Relaxed structures: amorphous C50H31Si13N6 at 2.228 g/cm³

A learned potential made each cell by melting and quenching, and DFT then relaxed it at 0 K.

A cell of the glass, at a fixed density (C65H40N8Si17), relaxed in r2SCAN+rVV10:
130
Lattice="10.1681 0 0 0 10.1681 0 0 0 10.1681" pbc="T T T"
C 2.1 3.673 0.12
H 5.905 6.759 0.062
H 3.626 0.856 0.19
C 7.736 9.707 0.435
H 9.931 4.102 0.552
C 6.409 0.246 0.851
Si 6.428 4.634 1.014
H 4.295 5.948 1.029
C 2.913 3.196 1.065
Si 5.277 8.964 1.189
H 3.864 9.36 1.248
H 2.747 2.161 1.346
H 8.059 9.05 1.27
H 8.9 2.687 1.416
N 5.786 3.138 1.59
N 7.782 5.541 1.59
N 4.955 5.501 1.693
H 0.821 1.707 2.005
Si 4.269 3.845 2.046
Si 6.328 1.549 2.217
H 3.181 0.869 2.279
H 1.163 6.35 2.306
H 1.274 8.687 2.341
H 9.469 0.099 2.465
Si 8.393 2.232 2.742
N 5.616 8.258 2.728
H 1.289 3.588 2.885
C 1.966 6.774 2.904
C 1.979 8.197 3.021
C 0.751 1.545 3.09
Si 5.379 6.611 3.062
C 9.544 0.863 3.249
Si 8.096 5.418 3.282
Si 2.377 0.635 3.488
H 4.006 3.608 3.464
H 2.538 4.868 3.454
C 2.785 5.918 3.548
N 5.368 0.937 3.555
C 0.952 2.978 3.745
C 8.555 3.706 3.845
C 8.737 7.983 3.787
N 6.52 5.684 3.916
C 2.668 9.013 3.869
Si 5.397 9.4 4.051
C 9.085 6.733 4.194
C 9.972 3.808 4.316
C 4.039 6.239 4.252
C 9.315 0.19 4.544
C 9.173 9.01 4.658
C 2.045 2.943 4.774
C 2.895 1.711 4.913
C 3.768 8.743 4.873
Si 4.842 1.897 4.968
Si 5.325 5.068 5.039
H 6.536 9.334 4.964
N 5.778 3.39 5.138
C 0.072 4.852 5.143
Si 7.57 3.349 5.418
C 9.319 5.994 5.368
C 4.06 7.311 5.391
H 1.18 9.769 5.428
C 1.372 5.067 5.736
H 9.31 8.646 5.689
C 9.242 0.954 5.806
C 2.149 3.846 5.769
H 6.352 7.654 5.762
H 3.622 9.371 5.771
C 7.996 1.726 5.985
H 1.126 7.138 5.963
H 5.172 1.036 6.145
C 1.796 6.294 6.104
C 5.449 7.165 6.086
C 2.381 1.182 6.252
C 1.317 0.102 6.382
C 3.164 6.627 6.498
C 8.681 5.991 6.691
C 0.009 0.769 6.784
H 7.511 8.929 6.844
C 2.926 3.408 6.912
C 8.011 4.619 6.879
C 4.101 5.522 6.939
C 5.446 6.042 6.914
H 1.608 9.478 7.075
C 2.672 2.046 7.271
H 8.765 3.977 7.345
H 3.144 7.35 7.324
H 9.54 7.779 7.252
H 5.883 9.312 7.346
Si 7.351 1.03 7.435
C 3.932 4.199 7.373
H 5.302 2.594 7.58
C 8.879 6.987 7.61
C 6.947 9.433 7.638
H 0.168 2.571 7.919
Si 6.492 4.813 7.909
C 5.12 3.575 8.022
C 0.05 1.501 8.155
Si 3.772 9.461 8.528
C 2.529 1.469 8.599
H 7.927 3.038 8.612
C 1.275 0.994 8.86
C 7.753 2.021 8.928
H 9.747 4.179 8.979
H 4.602 1.679 9.114
H 4.945 3.404 9.088
C 8.573 7.27 9.083
Si 7.226 8.531 9.233
C 3.768 1.022 9.291
C 9.126 1.424 9.298
C 2.158 9.037 9.265
C 4.413 7.994 9.356
C 1.09 9.86 9.412
N 6.872 4.971 9.573
H 4.243 5.11 9.579
C 3.33 7.065 9.551
C 2.078 7.698 9.584
C 3.344 5.689 9.679
C 0.83 7.059 9.688
C 9.842 7.876 9.692
C 9.98 9.314 9.746
H 7.112 2.056 9.799
C 2.126 5.029 9.837
C 0.889 5.654 9.755
H 1.308 3.038 9.93
C 9.85 4.796 9.88
C 8.963 0.076 9.951
H 9.531 2.128 10.043
C 5.702 7.779 9.954
Si 8.334 5.761 10.116
H 5.934 0.714 10.154

A cell of the glass, at a fixed density (C62H39N7Si16), relaxed in r2SCAN+rVV10:
124
Lattice="9.9743 0 0 0 9.9743 0 0 0 9.9743" pbc="T T T"
H 4.874 2.855 0.089
C 9.628 5.95 0.097
C 5.996 6.245 0.125
C 1.121 0.387 0.325
C 4.807 5.545 0.355
C 0.954 6.576 0.571
H 3.079 3.235 0.684
C 6.368 1.609 0.874
C 8.424 4.045 0.887
C 1.068 8.006 0.947
C 5.465 2.799 1.014
H 6.136 3.667 0.98
H 6.678 6.328 0.954
H 8.64 9.805 1.118
C 8.69 5.455 1.179
C 4.26 8.421 1.206
C 0.504 2.819 1.339
H 1.345 5.954 1.38
H 4.885 9.279 1.457
C 7.646 9.565 1.507
C 1.49 0.683 1.65
C 6.726 0.695 1.803
C 9.329 3.43 1.804
C 4.589 5.422 1.888
C 7.446 8.302 2.013
H 6.406 7.973 2.11
C 1.119 1.929 2.216
H 3.813 2.093 2.234
C 1.605 8.313 2.177
C 4.603 2.859 2.271
H 5.625 5.483 2.261
C 8.534 5.981 2.438
H 2.875 4.209 2.481
Si 3.925 7.122 2.484
H 9.486 7.972 2.479
C 1.828 9.636 2.528
C 8.531 7.462 2.621
C 3.957 4.249 2.658
C 9.313 3.757 3.196
C 2.171 7.337 3.152
C 6.429 0.74 3.299
H 5.598 0.046 3.522
H 8.601 0.634 3.453
C 1.026 2.078 3.627
C 8.483 4.974 3.573
H 1.301 5.373 3.629
Si 5.721 2.436 3.674
C 1.262 6.434 3.869
C 2.22 9.927 3.864
C 7.737 0.279 4.036
N 4.536 7.792 4.023
Si 7.667 8.332 4.037
C 0.216 3.164 4.095
Si 6.958 4.261 4.328
C 1.728 1.123 4.413
Si 2.97 8.346 4.545
Si 4.241 4.468 4.586
H 0.141 8.938 4.582
N 5.713 5.437 4.78
C 0.416 6.801 4.86
N 4.672 2.817 5.028
Si 5.802 7.164 4.991
Si 9.315 5.394 5.247
C 0.039 8.162 5.352
H 5.804 0.067 5.529
C 7.808 0.784 5.468
H 7.656 1.868 5.503
C 0.242 3.773 5.477
H 7.451 3.654 5.596
N 2.979 4.982 5.606
H 8.941 8.141 5.669
H 8.788 0.58 5.884
C 6.723 0.005 6.103
H 9.537 3.231 6.146
N 3.755 0.375 6.241
Si 2.056 0.931 6.184
N 2.798 7.861 6.278
Si 1.831 3.928 6.428
Si 4.215 2.045 6.468
H 7.636 6.675 6.549
C 8.296 5.83 6.717
N 2.559 2.449 6.825
C 5.637 7.921 6.779
Si 2.841 6.172 6.87
Si 0.697 9.107 6.887
H 9.802 1.931 7.042
C 6.781 8.923 6.951
H 7.698 5.023 7.128
Si 4.031 8.884 7.076
H 8.999 6.176 7.478
H 5.146 2.333 7.568
H 7.484 2.59 7.832
C 5.427 6.933 7.893
C 7.817 8.713 7.945
C 1.712 4.992 7.96
C 4.289 6.124 8.014
C 9.12 9.458 7.99
Si 9.356 1.308 8.302
H 1.747 1.435 8.589
H 0.115 7.59 8.59
C 0.335 8.648 8.637
H 5.931 1.477 8.82
C 7.887 2.338 8.829
H 3.165 0.179 8.915
C 7.48 7.837 8.942
C 3.942 9.379 8.873
Si 0.063 4.396 9.03
H 7.494 4.448 9.044
C 6.334 6.969 8.959
H 4.884 9.918 9.037
C 2.707 4.591 9.074
C 3.969 5.368 9.188
C 0.931 1.493 9.319
H 9.116 6.56 9.336
H 7.145 0.363 9.355
C 8.234 3.728 9.405
C 6.816 1.397 9.452
H 1.653 6.45 9.713
H 3.088 7.57 9.687
H 8.1 7.821 9.819
C 1.005 2.956 9.907
C 2.378 3.571 9.912
C 3.732 8.393 9.955
C 0.872 9.03 9.961

A cell of the glass, at a fixed density (C65H40N8Si17), relaxed in r2SCAN+rVV10:
130
Lattice="10.1681 0 0 0 10.1681 0 0 0 10.1681" pbc="T T T"
H 8.983 4.589 0.12
C 9.03 1.444 0.202
C 1.723 2.98 0.226
H 2.688 3.497 0.239
C 5.59 4.94 0.242
C 6.44 0.118 0.308
C 9.642 0.128 0.369
Si 2.981 6.529 0.576
H 9.55 2.271 0.683
C 5.013 10.12 0.744
H 1.874 2.079 0.81
Si 6.782 6.202 0.844
C 0.753 3.967 0.858
Si 4.826 8.295 0.945
C 5.051 2.733 1.085
H 7.185 10.107 1.069
H 2.64 9.899 1.248
C 5.415 4.074 1.266
H 9.972 6.219 1.393
N 6.232 7.635 1.669
C 0.031 10.134 1.784
H 0.619 0.885 1.886
C 3.293 7.856 1.882
C 2.458 9.167 2.037
C 4.948 0.62 2.082
C 5.47 1.92 2.146
C 0.707 4.422 2.128
C 0.976 8.998 2.144
C 0.024 5.721 2.332
H 8.261 0.738 2.419
H 1.607 1.902 2.536
H 3.034 2.946 2.519
N 7.228 5.545 2.53
C 0.418 7.948 2.737
H 9.508 7.982 2.677
H 9.111 2.575 2.753
C 9.063 0.161 2.888
Si 6.024 4.301 2.962
C 2.157 2.643 3.091
C 0.864 6.637 3.146
C 4.305 0.298 3.243
H 8.625 9.377 3.175
C 6.032 2.509 3.284
Si 6.591 7.23 3.254
C 1.305 3.851 3.39
C 3.094 9.673 3.364
Si 8.737 5.763 3.453
Si 3.682 7.889 3.639
H 1.157 0.134 3.708
C 9.568 2.303 3.709
H 2.477 2.159 4
H 5.227 5.032 3.958
C 9.545 1.013 4.073
C 1.758 6.209 4.09
N 8.062 7.269 4.107
C 2.08 0.032 4.248
C 2.154 4.826 4.18
N 5.307 7.735 4.204
C 4.845 0.805 4.445
C 0.085 3.433 4.351
C 5.81 1.806 4.46
C 9.161 4.505 4.679
H 3.448 3.282 4.826
H 8.222 3.945 4.792
C 2.511 7.231 4.85
C 3.18 4.324 4.963
H 1.843 8.072 5.06
H 0.564 3.096 5.282
H 7.313 2.843 5.417
C 1.995 0.309 5.559
Si 8.362 8.081 5.614
C 4.508 0.085 5.672
Si 0.132 0.438 5.743
C 6.466 2.223 5.703
Si 5.382 8.593 5.713
C 3.926 4.969 6.013
N 9.796 8.97 5.967
N 7.003 9.112 5.982
C 3.194 0.229 6.354
H 5.178 0.508 6.426
Si 9.37 5.161 6.402
Si 3.198 6.646 6.445
H 1.575 4.491 6.508
C 5.578 2.998 6.649
N 8.895 6.786 6.629
Si 7.19 0.621 6.697
C 5.014 4.417 6.652
H 9.963 1.364 6.843
H 8.577 2.839 6.945
N 4.61 7.624 6.868
C 0.933 5.124 7.124
Si 0.082 7.783 7.185
C 1.566 6.497 7.41
C 8.784 3.763 7.481
C 3.297 0.309 7.691
C 5.42 2.381 7.844
H 6.675 4.914 7.875
C 5.604 5.116 7.859
C 5.903 0.985 8.16
H 7.983 3.934 8.187
Si 5.436 6.941 8.207
H 7.654 8.319 8.205
H 2.382 0.391 8.263
H 2.292 2.563 8.327
Si 0.234 3.915 8.378
C 4.559 0.238 8.506
H 4.834 9.357 8.607
H 9.191 10.107 8.569
C 7.151 7.505 8.717
H 0.921 1.608 8.901
C 1.389 2.592 8.944
C 0.18 8.405 8.88
C 4.867 3.019 8.97
C 4.986 4.498 9.097
H 3.931 4.867 9.134
Si 1.573 7.34 9.052
C 6.782 0.862 9.402
C 3.115 8.128 9.378
C 9.737 9.576 9.366
H 7.657 2.791 9.553
C 4.353 7.39 9.616
C 7.917 1.742 9.677
C 7.825 6.96 9.751
C 4.236 0.767 9.901
H 2.94 9.072 9.878
C 4.618 2.212 10.046
C 10.045 4.658 10.02
H 0.087 5.735 9.958
H 8.812 7.365 9.974
H 3.155 0.725 10.072

A cell of the glass, at a fixed density (C64H40N8Si16), relaxed in r2SCAN+rVV10:
128
Lattice="10.0708 0 0 0 10.0708 0 0 0 10.0708" pbc="T T T"
C 4.523 5.902 0.033
H 5.98 2.037 0.077
H 2.643 3.929 0.337
H 0.428 8.681 0.457
C 7.855 8.734 0.581
C 5.142 1.88 0.766
H 2.827 0.469 0.916
C 8.305 1.285 0.944
H 0.376 5.466 0.944
C 8.033 6.285 0.971
Si 2.663 7.587 1.068
C 8.375 3.769 1.176
C 2.737 3.529 1.348
H 2.196 2.585 1.385
C 4.951 5.383 1.389
H 6.042 5.552 1.411
H 2.211 6.235 1.448
C 7.805 7.576 1.439
C 7.685 10.038 1.37
Si 4.543 3.449 1.643
Si 5.808 0.417 1.844
C 8.199 2.52 1.778
C 8.549 5.137 1.853
C 10.037 5.469 1.943
H 2.273 4.244 2.017
H 0.105 8.141 2.09
H 0.454 9.859 2.159
H 0.09 6.456 2.381
H 0.508 2.785 2.49
H 0.519 4.75 2.532
N 3.541 7.967 2.582
C 0.072 9.007 2.743
C 7.42 7.72 2.846
Si 4.369 6.471 2.922
Si 8.307 9.366 3.032
C 7.928 5.221 3.222
Si 4.163 9.478 3.211
C 7.894 2.516 3.299
N 4.927 3.048 3.408
C 7.091 6.459 3.402
N 3.006 0.727 3.585
Si 6.237 1.716 3.594
H 1.66 7.986 3.788
Si 0.69 2.892 3.938
C 7.602 3.89 3.897
N 5.872 6.216 3.941
C 0.901 8.74 3.997
N 3.634 5.463 4.065
H 0.783 6.141 4.221
Si 3.558 2.196 4.277
N 2.271 3.255 4.443
Si 5.164 4.657 4.42
Si 8.726 1.068 4.467
C 8.59 4.803 4.529
Si 1.65 0.219 4.625
N 0.347 1.349 4.607
H 6.784 3.853 4.646
H 9.381 7.529 4.723
C 9.936 4.295 4.851
H 5.083 7.97 4.908
C 4.662 8.982 4.982
C 0.802 5.473 5.082
C 0.039 8.237 5.145
C 6.459 0.797 5.205
Si 2.52 4.815 5.166
H 8.147 5.374 5.341
H 2.85 7.879 5.423
H 9.5 9.051 5.57
C 5.8 9.749 5.583
N 4.217 2.088 5.846
H 9.837 3.77 5.819
C 3.389 8.691 5.917
C 7.708 1.005 6.076
C 0.677 6.226 6.333
C 0.677 7.57 6.327
C 2.402 9.896 6.287
Si 4.864 3.571 6.426
H 7.797 2.004 6.526
H 8.483 7.217 6.639
C 3.493 4.721 6.758
H 3.755 8.246 6.854
Si 3.682 0.956 7.025
H 8.66 4.458 7.026
C 6.233 9.367 6.953
H 7.094 6.25 7.13
H 6.163 8.294 7.136
C 7.617 9.963 7.16
C 8.111 6.571 7.428
C 1.322 9.636 7.365
C 0.913 8.317 7.531
H 0.883 4.519 7.557
C 0.447 5.518 7.588
C 8.941 5.275 7.693
C 5.204 0.105 7.803
C 6.023 3.479 7.802
H 6.939 2.903 7.876
C 3.683 5.503 7.851
H 5.734 1.053 8.012
H 3.05 6.361 8.044
C 0.731 0.582 8.206
C 8.351 9.672 8.278
C 1.484 1.749 8.532
C 2.972 1.776 8.523
H 3.314 2.815 8.578
H 5.568 7.612 8.676
C 9.485 0.451 8.773
C 0.922 6.278 8.777
C 8.013 7.219 8.783
C 1.019 7.628 8.799
C 5.645 4.189 8.885
C 4.604 5.177 8.938
C 0.772 2.832 8.965
H 1.27 3.776 9.116
C 8.608 4.96 9.107
C 4.76 8.101 9.221
C 7.994 8.546 9.227
C 4.873 9.582 9.186
C 9.542 2.696 9.454
H 1.21 5.703 9.645
C 8.125 6.148 9.693
H 1.787 9.366 9.74
H 5.833 9.688 9.732
C 9.066 1.406 9.814
H 6.273 4.138 9.769
C 8.788 3.833 9.862
Si 3.812 0.899 9.966
C 4.059 7.278 10.018
C 1.363 8.413 10.046
